Relaxed structures from a DFT study of the aqueous equilibrium [MoO2(C2H4NO2)(OH)(H2O)] ⇌ [MoO3(C2H4NO2)(H2O)]⁻ + H⁺; ligand, in any protonation state: glycinate

They can include metastable forms and fragments. Learned potentials proposed many of the starting structures.

A dissolved species (2 C, 5 H, 1 Mo, 1 N and 5 O atoms, singlet), relaxed in B3LYP-D4 in a continuum of water:
14
pbc="F F F"
Mo -1.668 -1.815 1.684
N 1.57 1.479 -1.229
C 0.243 0.827 -1.128
C 0.147 -0.014 0.128
O -1.015 -0.61 0.238
O 1.062 -0.107 0.929
H 1.624 2.063 -2.075
H 1.761 2.086 -0.419
H 0.09 0.194 -2.013
H -0.534 1.604 -1.115
O -3.265 -2.319 1.256
O -1.708 -0.981 3.196
O -0.641 -3.196 1.828
H 2.334 0.789 -1.28

A dissolved species (2 C, 7 H, 1 Mo, 1 N and 6 O atoms, singlet), relaxed in B3LYP-D4 in a continuum of water:
17
pbc="F F F"
Mo 1.195 -0.958 0.013
N -0.434 0.443 -0.911
C -1.771 0.134 -0.387
C -1.659 -0.629 0.922
O -2.623 -0.817 1.653
O -0.466 -1.096 1.193
H -0.182 1.412 -0.706
H -0.413 0.349 -1.93
H -2.307 -0.52 -1.092
H -2.382 1.035 -0.232
O 0.812 -2.206 -1.071
O 2.393 0.117 -0.998
O 2.219 -1.632 1.208
O 1.333 1.025 1.387
H 2.216 0.287 -1.938
H 0.574 1.195 1.969
H 1.496 1.86 0.919

A dissolved species (2 C, 5 H, 1 Mo, 1 N and 5 O atoms, singlet), relaxed in B3LYP-D4 in a continuum of water:
14
pbc="F F F"
Mo 1.74 -1.301 -1.581
N -0.554 1.673 1.038
C -1.324 0.406 0.966
C -0.656 -0.644 0.098
O -1.181 -1.73 -0.077
O 0.493 -0.271 -0.415
H 0.387 1.529 1.432
H -1.039 2.357 1.636
H -2.322 0.626 0.562
H -1.437 0.007 1.983
O 3.14 -0.321 -1.835
O 2.196 -2.783 -0.821
O 0.99 -1.648 -3.098
H -0.434 2.103 0.11

A dissolved species (2 C, 7 H, 1 Mo, 1 N and 6 O atoms, singlet), relaxed in B3LYP-D4 in a continuum of water:
17
pbc="F F F"
Mo 1.104 -1.057 0.044
N -0.317 0.547 -0.896
C -1.717 0.305 -0.522
C -1.783 -0.545 0.735
O -2.822 -0.701 1.364
O -0.657 -1.121 1.076
H -0.017 1.473 -0.583
H -0.206 0.536 -1.913
H -2.221 -0.265 -1.318
H -2.28 1.236 -0.365
O 0.704 -2.195 -1.149
O 2.469 -0.038 -0.801
O 1.963 -1.893 1.265
O 1.298 0.817 1.56
H 2.38 0.209 -1.737
H 0.503 1.038 2.072
H 1.599 1.653 1.169

A dissolved species (2 C, 7 H, 1 Mo, 1 N and 6 O atoms, singlet), relaxed in B3LYP-D4 in a continuum of water:
17
pbc="F F F"
Mo 0.907 -2.237 0.731
N -1.733 1.425 -0.815
C -0.376 1.937 -0.491
C 0.562 0.834 -0.015
O 0.033 -0.332 0.088
O 1.733 1.128 0.24
H -1.708 0.738 -1.581
H -2.165 0.958 -0.005
H 0.039 2.413 -1.388
H -0.474 2.696 0.298
O 2.117 -3.314 1.276
O -0.531 -3.137 0.554
O 1.694 -2.042 -1.023
O 0.808 -1.296 2.413
H -2.356 2.192 -1.104
H 0.202 -0.539 2.446
H 1.247 -1.425 -1.625

A dissolved species (2 C, 9 H, 1 Mo, 1 N and 7 O atoms, singlet), relaxed in B3LYP-D4 in a continuum of water:
20
pbc="F F F"
Mo -1.399 -1.567 0.966
N 1.579 1.553 -1.009
C 2.301 0.266 -0.835
C 1.423 -0.81 -0.204
O 1.917 -1.919 0.009
O 0.219 -0.441 0.049
H 0.754 1.445 -1.615
H 2.19 2.263 -1.436
H 2.645 -0.073 -1.822
H 3.178 0.445 -0.199
O -0.458 -2.057 2.335
O -3.053 -1.544 1.515
O -1.295 -2.889 -0.15
O -2.277 -0.243 -0.809
O -1.382 0.647 1.856
H 1.245 1.926 -0.11
H -1.599 0.353 -1.169
H -3.014 0.33 -0.542
H -0.739 1.205 1.388
H -2.233 1.108 1.78

A dissolved species (2 C, 5 H, 1 Mo, 1 N and 5 O atoms, singlet), relaxed in B3LYP-D4 in a continuum of water:
14
pbc="F F F"
Mo -2.481 -1.641 -0.158
N 2.041 1.347 0.392
C 1.095 0.718 -0.56
C -0.017 0.003 0.179
O -0.091 -0.017 1.396
O -0.866 -0.574 -0.637
H 2.481 0.651 1.011
H 2.795 1.834 -0.113
H 1.645 0.004 -1.188
H 0.67 1.498 -1.206
O -3.167 -2.229 -1.63
O -3.636 -0.658 0.67
O -2.042 -2.973 0.85
H 1.574 2.039 0.995

A dissolved species (2 C, 7 H, 1 Mo, 1 N and 6 O atoms, singlet), relaxed in B3LYP-D4 in a continuum of water:
17
pbc="F F F"
Mo 0.185 -1.963 0.904
N 0.816 1.585 -0.783
C -0.577 1.872 -0.364
C -1.432 0.607 -0.3
O -0.822 -0.512 -0.454
O -2.645 0.738 -0.104
H 1.404 2.424 -0.711
H 1.229 0.828 -0.179
H -0.547 2.324 0.638
H -1.024 2.595 -1.059
O -0.406 -3.093 -0.522
O 1.488 -0.527 0.82
O 1.221 -3.115 1.611
O -1.008 -1.664 2.084
H -1.082 -2.676 -1.084
H 0.86 1.262 -1.758
H 2.338 -0.686 1.262

A dissolved species (2 C, 5 H, 1 Mo, 1 N and 5 O atoms, singlet), relaxed in B3LYP-D4 in a continuum of water:
14
pbc="F F F"
Mo 1.046 1.177 -0.212
N -0.888 0.002 -0.256
C -0.795 -1.334 0.355
C 0.416 -1.373 1.266
O 1.215 -0.342 1.123
O 0.638 -2.287 2.045
H -1.568 0.585 0.245
H -1.226 -0.055 -1.222
H -1.702 -1.596 0.918
H -0.644 -2.089 -0.431
O 1.571 2.359 0.893
O -0.016 2.289 -1.329
O 2.325 0.702 -1.223
H -0.372 1.961 -2.172

A dissolved species with 12 outer waters (2 C, 31 H, 1 Mo, 1 N and 18 O atoms, singlet), relaxed in B3LYP-D4 in a continuum of water:
53
pbc="F F F"
Mo 2.04 0.031 -0.46
N -0.107 0.912 -0.194
C -1.131 -0.136 -0.214
C -0.507 -1.49 0.035
O -1.219 -2.496 0.207
O 0.778 -1.547 0.04
H -0.141 1.437 0.682
H -0.269 1.587 -0.944
H -1.601 -0.18 -1.205
H -1.929 0.035 0.522
O 1.74 -0.163 -2.13
O 2.559 1.827 -0.356
O 3.488 -0.83 -0.123
O 1.836 0.164 1.835
H 2.068 2.556 -0.866
H 0.95 0.152 2.293
H 2.343 0.925 2.199
O -0.505 0.154 3.124
H -1.062 -0.66 3.051
H -1.073 0.872 2.805
O 1.345 3.714 -1.662
H 0.516 3.446 -2.135
H 1.079 4.423 -1.057
O 3.51 2.315 2.19
H 3.349 3.163 2.63
H 3.243 2.43 1.252
O 5.339 0.147 1.862
H 4.765 -0.288 1.202
H 4.839 0.953 2.094
O -0.474 0.277 -3.878
H 0.261 -0.006 -3.3
H -0.567 1.236 -3.678
O -3.51 -2.442 -1.44
H -4.293 -2.25 -0.901
H -2.768 -2.481 -0.798
O -3.128 -0.295 -3.212
H -2.171 -0.249 -3.443
H -3.225 -1.063 -2.603
O -2.033 -2.133 2.933
H -2.977 -1.945 3.043
H -1.934 -2.379 1.992
O -3.192 2.125 -1.933
H -3.117 1.981 -0.978
H -3.231 1.216 -2.33
O -0.86 2.922 -3.06
H -1.076 3.562 -3.755
H -1.721 2.719 -2.603
O 0.218 -4.631 1.234
H -0.424 -5.245 1.621
H -0.327 -3.924 0.816
O 1.501 -3.092 3.175
H 1.748 -3.683 3.901
H 1.055 -3.678 2.52

A dissolved species with 12 outer waters (2 C, 31 H, 1 Mo, 1 N and 18 O atoms, singlet), relaxed in B3LYP-D4 in a continuum of water:
53
pbc="F F F"
Mo -0.747 -1.061 0.505
N -1.991 0.12 -1.056
C -3.43 -0.138 -0.937
C -3.75 -0.774 0.405
O -4.903 -0.925 0.797
O -2.712 -1.169 1.092
H -1.797 1.12 -0.948
H -1.659 -0.127 -2
H -3.751 -0.851 -1.712
H -4.03 0.776 -1.053
O -0.79 -2.494 -0.445
O 0.709 -0.204 -0.299
O -0.178 -1.527 2.059
O -1.016 1.005 1.505
H 0.958 -0.414 -1.265
H -0.286 1.233 2.144
H -1.072 1.779 0.891
O -2.085 -3.001 -2.965
H -1.709 -2.944 -2.067
H -1.772 -2.17 -3.383
O 2.588 3.338 1.711
H 3.514 3.134 1.911
H 2.057 2.746 2.303
O 1.532 -3.353 -2.048
H 0.732 -3.181 -1.515
H 1.234 -3.957 -2.745
O 0.986 1.681 3.166
H 1.441 0.832 3.387
H 0.65 2.048 4.018
O 1.64 2.369 -0.666
H 1.335 1.471 -0.407
H 2.058 2.738 0.152
O 1.446 -0.697 -2.723
H 1.725 -1.637 -2.64
H 2.239 -0.11 -2.795
O -1.042 2.942 -0.406
H -1.266 3.851 -0.16
H -0.067 2.932 -0.569
O 0.014 2.732 5.523
H 0.226 3.674 5.621
H -0.955 2.697 5.553
O 3.274 1.323 -2.655
H 4.155 1.136 -2.297
H 2.789 1.78 -1.925
O 2.034 -0.821 3.581
H 1.306 -1.206 3.047
H 2.839 -0.993 3.069
O -1.041 -0.546 -3.802
H -1.13 -0.026 -4.614
H -0.083 -0.535 -3.566
O -0.275 -5.062 0.69
H -0.474 -4.187 0.303
H 0.529 -5.346 0.23

A dissolved species (2 C, 4 H, 1 Mo, 1 N and 5 O atoms, charge -1, singlet), relaxed in B3LYP-D4 in a continuum of water:
13
pbc="F F F"
Mo -0.306 0.51 -1.681
N -0.834 0.274 0.62
C 0.139 -0.578 1.305
C 1.474 -0.478 0.588
O 1.413 -0.006 -0.628
O 2.524 -0.843 1.11
H -1.786 -0.085 0.725
H -0.831 1.215 1.022
H 0.267 -0.326 2.368
H -0.181 -1.63 1.242
O -1.106 2.046 -1.551
O 0.696 0.633 -3.105
O -1.468 -0.731 -2.016

A dissolved species (2 C, 6 H, 1 Mo, 1 N and 6 O atoms, charge -1, singlet), relaxed in B3LYP-D4 in a continuum of water:
16
pbc="F F F"
Mo 0.012 1.626 -0.274
N -0.964 -0.549 -0.364
C -0.03 -1.605 0.049
C 1.089 -1.055 0.932
O 1.249 0.218 0.93
O 1.802 -1.845 1.572
H -1.353 -0.756 -1.287
H -1.758 -0.503 0.277
H 0.454 -2.033 -0.842
H -0.534 -2.428 0.576
O 1.021 0.847 -1.759
O -1.331 2.265 -1.13
O 1.136 2.902 -0.012
O -0.956 1.617 1.432
H 0.637 0.111 -2.258
H -0.475 1.189 2.157

A dissolved species (2 C, 6 H, 1 Mo, 1 N and 6 O atoms, charge -1, singlet), relaxed in B3LYP-D4 in a continuum of water:
16
pbc="F F F"
Mo 0.088 -0.822 -1.451
N -0.836 0.805 -0.047
C 0.185 1.548 0.701
C 1.435 0.695 0.877
O 2.309 1.023 1.689
O 1.516 -0.341 0.114
H -1.486 0.345 0.594
H -1.398 1.436 -0.622
H 0.485 2.438 0.127
H -0.172 1.887 1.684
O -1.55 -1.181 -1.93
O 1.033 -2.245 -1.819
O 0.628 0.416 -2.539
O -0.591 -2.101 0.529
H -0.114 -1.867 1.342
H -1.533 -2.036 0.752

A dissolved species (2 C, 6 H, 1 Mo, 1 N and 6 O atoms, charge -1, singlet), relaxed in B3LYP-D4 in a continuum of water:
16
pbc="F F F"
Mo -1.404 -0.651 -0.64
N 0.812 0.079 -0.829
C 1.646 -0.339 0.304
C 0.784 -0.569 1.538
O 1.305 -0.68 2.655
O -0.484 -0.666 1.324
H 0.8 1.098 -0.91
H 1.19 -0.274 -1.711
H 2.438 0.387 0.537
H 2.129 -1.3 0.069
O -0.925 -2.266 -1.056
O -1.684 0.153 -2.162
O -2.963 -0.786 0.138
O -1.484 1.66 0.185
H -0.983 1.819 1
H -1.178 2.335 -0.442

A dissolved species (2 C, 6 H, 1 Mo, 1 N and 6 O atoms, charge -1, singlet), relaxed in B3LYP-D4 in a continuum of water:
16
pbc="F F F"
Mo 0.893 1.291 -0.357
N -0.494 -0.595 -0.768
C -1.025 -1.174 0.474
C -0.138 -0.85 1.674
O 0.699 0.108 1.526
O -0.287 -1.49 2.73
H 0.078 -1.284 -1.261
H -1.258 -0.355 -1.403
H -2.011 -0.734 0.687
H -1.158 -2.263 0.403
O 0.786 1.761 -2.003
O -0.846 1.988 0.223
O 2.279 -0.071 -0.643
O 1.84 2.453 0.488
H -1.641 1.72 -0.262
H 2.284 -0.504 -1.51

A dissolved species (2 C, 4 H, 1 Mo, 1 N and 5 O atoms, charge -1, singlet), relaxed in B3LYP-D4 in a continuum of water:
13
pbc="F F F"
Mo 0.424 2.637 -0.544
N -0.567 -2.675 0.484
C 0.317 -1.531 0.547
C -0.224 -0.224 -0.015
O -1.336 -0.091 -0.504
O 0.645 0.774 0.078
H -0.83 -2.878 -0.481
H -1.432 -2.494 0.995
H 0.611 -1.328 1.591
H 1.257 -1.74 0.008
O 1.911 3.462 -0.227
O -0.865 3.415 0.306
O 0.089 2.672 -2.24

A dissolved species (2 C, 6 H, 1 Mo, 1 N and 6 O atoms, charge -1, singlet), relaxed in B3LYP-D4 in a continuum of water:
16
pbc="F F F"
Mo -0.957 0.794 -1.997
N 1.385 -0.731 3.009
C 0.756 0.248 2.143
C 0.28 -0.24 0.775
O 0.4 -1.433 0.436
O -0.246 0.673 0.037
H 0.748 -1.506 3.199
H 2.207 -1.135 2.557
H 1.446 1.088 1.957
H -0.124 0.687 2.643
O 0.459 1.701 -2.347
O -2.228 1.764 -1.374
O -0.88 -1.122 -1.843
O -1.705 0.554 -3.746
H -0.388 -1.445 -1.039
H -1.155 0.102 -4.409

A dissolved species with 12 outer waters (2 C, 30 H, 1 Mo, 1 N and 18 O atoms, charge -1, singlet), relaxed in B3LYP-D4 in a continuum of water:
52
pbc="F F F"
Mo -1.284 0.028 -1.201
N 0.839 0.856 -0.757
C 1.56 0.072 0.248
C 0.578 -0.638 1.156
O 0.989 -1.209 2.197
O -0.64 -0.646 0.796
H 0.753 1.827 -0.451
H 1.373 0.891 -1.63
H 2.243 0.685 0.854
H 2.161 -0.705 -0.246
O -0.532 -1.375 -1.926
O -1.434 1.164 -2.512
O -2.896 -0.476 -0.758
O -1.699 1.888 0.118
H -1.782 1.741 1.102
H -1.124 2.679 -0.045
O 2.949 -3.117 -0.904
H 3.209 -2.805 -0.01
H 2.009 -3.404 -0.795
O 2.631 1.182 -3.35
H 2.497 0.204 -3.233
H 3.46 1.382 -2.89
O -4.546 0.397 1.286
H -4.721 1.269 0.873
H -3.988 -0.04 0.601
O 0.265 -3.743 -0.691
H 0.042 -3.732 0.268
H -0.099 -2.908 -1.062
O -2.339 1.426 2.671
H -3.161 0.994 2.34
H -1.854 0.726 3.167
O -0.987 -0.564 4.095
H -0.262 -0.871 3.507
H -0.541 -0.214 4.881
O 3.492 -2.355 1.774
H 2.652 -1.898 2.009
H 4.179 -1.68 1.878
O -0.136 3.963 -0.666
H 0.644 4.255 -0.171
H 0.193 3.721 -1.568
O 0.468 3.031 -3.2
H -0.257 2.377 -3.07
H 1.27 2.469 -3.264
O -4.339 2.771 -0.278
H -4.404 3.645 0.137
H -3.387 2.532 -0.211
O 2.044 -1.454 -2.982
H 1.107 -1.419 -2.683
H 2.496 -1.946 -2.26
O -0.226 -3.73 2.077
H 0.341 -4.386 2.51
H 0.194 -2.864 2.272

A dissolved species with 12 outer waters (2 C, 30 H, 1 Mo, 1 N and 18 O atoms, charge -1, singlet), relaxed in B3LYP-D4 in a continuum of water:
52
pbc="F F F"
Mo -0.258 -0.902 -0.458
N 2.008 -0.46 -0.694
C 2.768 -0.535 0.56
C 1.93 -1.145 1.671
O 2.409 -1.305 2.807
O 0.724 -1.459 1.368
H 2.125 0.464 -1.12
H 2.361 -1.154 -1.36
H 3.074 0.469 0.885
H 3.682 -1.139 0.447
O -0.045 -2.498 -1.13
O -0.53 0.115 -1.855
O -1.789 -0.945 0.402
O 0.18 1.087 0.663
H -0.198 1.234 1.573
H -0.018 1.875 0.112
O -0.659 1.476 3.18
H -0.317 0.688 3.662
H -1.632 1.405 3.284
O -2.231 -1.607 3.062
H -1.379 -1.459 3.526
H -2.034 -1.434 2.112
O -0.664 -2.815 -3.824
H -0.492 -2.75 -2.857
H -0.784 -3.762 -3.99
O 1.873 -1.861 -4.538
H 0.962 -2.213 -4.418
H 1.785 -0.907 -4.308
O -2.773 3.575 -0.208
H -3.066 2.689 0.137
H -2.592 4.105 0.583
O -0.425 2.852 -1.405
H -0.629 1.954 -1.745
H -1.272 3.188 -1.017
O -3.387 0.825 3.404
H -3.082 -0.121 3.39
H -3.984 0.911 4.161
O 2.557 -3.161 -2.162
H 2.422 -2.714 -3.03
H 1.667 -3.135 -1.759
O 0.18 -0.912 4.38
H 1.021 -1.157 3.92
H 0.359 -0.989 5.329
O 1.276 0.761 -3.84
H 0.566 0.503 -3.209
H 1.832 1.355 -3.295
O -3.586 1.132 0.645
H -3.667 1.123 1.624
H -2.928 0.419 0.472
O 2.31 2.401 -1.774
H 1.429 2.779 -1.566
H 2.921 3.152 -1.796

A dissolved species with 12 outer waters (2 C, 28 H, 1 Mo, 1 N and 17 O atoms, charge -1, singlet), relaxed in B3LYP-D4 in a continuum of water:
49
pbc="F F F"
Mo -0.937 -0.013 -0.441
N -0.775 -0.346 1.854
C -0.636 -1.762 2.204
C -0.015 -2.524 1.047
O -0.083 -1.963 -0.102
O 0.513 -3.638 1.231
H -1.614 0.055 2.3
H 0.027 0.185 2.198
H -0.045 -1.921 3.116
H -1.634 -2.2 2.37
O -1.087 1.72 -0.076
O -0.441 -0.13 -2.096
O -2.566 -0.603 -0.394
O 1.026 2.675 -3.781
H 1.645 2.104 -3.267
H 0.417 3.057 -3.107
O 0.957 2.755 1.415
H 0.101 2.542 0.973
H 0.787 2.628 2.361
O -3.286 0.713 3.023
H -3.381 1.451 2.372
H -3.159 1.148 3.879
O 3.123 -1.417 0.826
H 3.033 -2.183 0.213
H 2.971 -1.824 1.707
O 1.357 0.409 0.022
H 1.961 -0.305 0.382
H 1.45 1.194 0.611
O 2.581 -3.026 3.086
H 1.819 -3.394 2.591
H 2.187 -2.623 3.875
O 2.578 -3.751 -0.64
H 3.191 -4.467 -0.415
H 1.809 -3.876 -0.037
O -3.396 2.597 1.027
H -3.261 3.514 1.31
H -2.542 2.33 0.604
O 2.708 1.022 -2.323
H 3.52 1.463 -2.031
H 2.221 0.814 -1.491
O -0.724 3.701 -1.896
H -0.323 4.434 -1.405
H -0.846 2.985 -1.224
O -3.301 -2.667 -2.102
H -4.107 -3.056 -1.732
H -3.067 -1.944 -1.477
O -0.459 1.052 -5.419
H 0.081 1.645 -4.837
H -0.379 1.437 -6.304

A dissolved species with 12 outer waters (2 C, 28 H, 1 Mo, 1 N and 17 O atoms, charge -1, singlet), relaxed in B3LYP-D4 in a continuum of water:
49
pbc="F F F"
Mo -0.795 1.106 -0.756
N -1.365 0.742 1.466
C -0.54 -0.29 2.094
C 0.786 -0.361 1.369
O 0.807 0.204 0.195
O 1.762 -0.941 1.844
H -2.359 0.497 1.508
H -1.247 1.637 1.947
H -0.371 -0.113 3.165
H -1.023 -1.272 1.98
O -1.493 2.669 -0.5
O 0.303 1.327 -2.116
O -2.017 -0.005 -1.287
O -0.262 -3.52 0.369
H -0.348 -3.131 -0.541
H 0.012 -4.438 0.227
O -2.706 -3.271 1.555
H -3.228 -4.055 1.327
H -1.826 -3.411 1.119
O -0.696 4.266 1.629
H -1.448 4.333 2.236
H -1.036 3.755 0.861
O 4.167 -0.769 -2.019
H 4.598 -0.055 -2.512
H 3.246 -0.805 -2.377
O 1.352 2.607 2.65
H 0.643 3.184 2.293
H 2.043 2.58 1.947
O 4.176 -0.154 0.688
H 3.34 -0.519 1.054
H 4.16 -0.388 -0.269
O 1.582 -0.905 -2.974
H 1.142 -0.053 -2.725
H 1.599 -0.91 -3.944
O -0.631 -2.39 -2.073
H -1.213 -1.636 -1.851
H 0.187 -1.959 -2.41
O 3.399 2.512 0.754
H 3.713 1.576 0.726
H 3.067 2.689 -0.155
O -3.877 -0.974 0.589
H -3.304 -0.676 -0.146
H -3.452 -1.802 0.922
O 2.448 3.015 -1.819
H 3.107 2.761 -2.483
H 1.687 2.405 -1.97
O -6.375 -1.532 -0.405
H -5.462 -1.354 -0.066
H -6.251 -2.179 -1.115
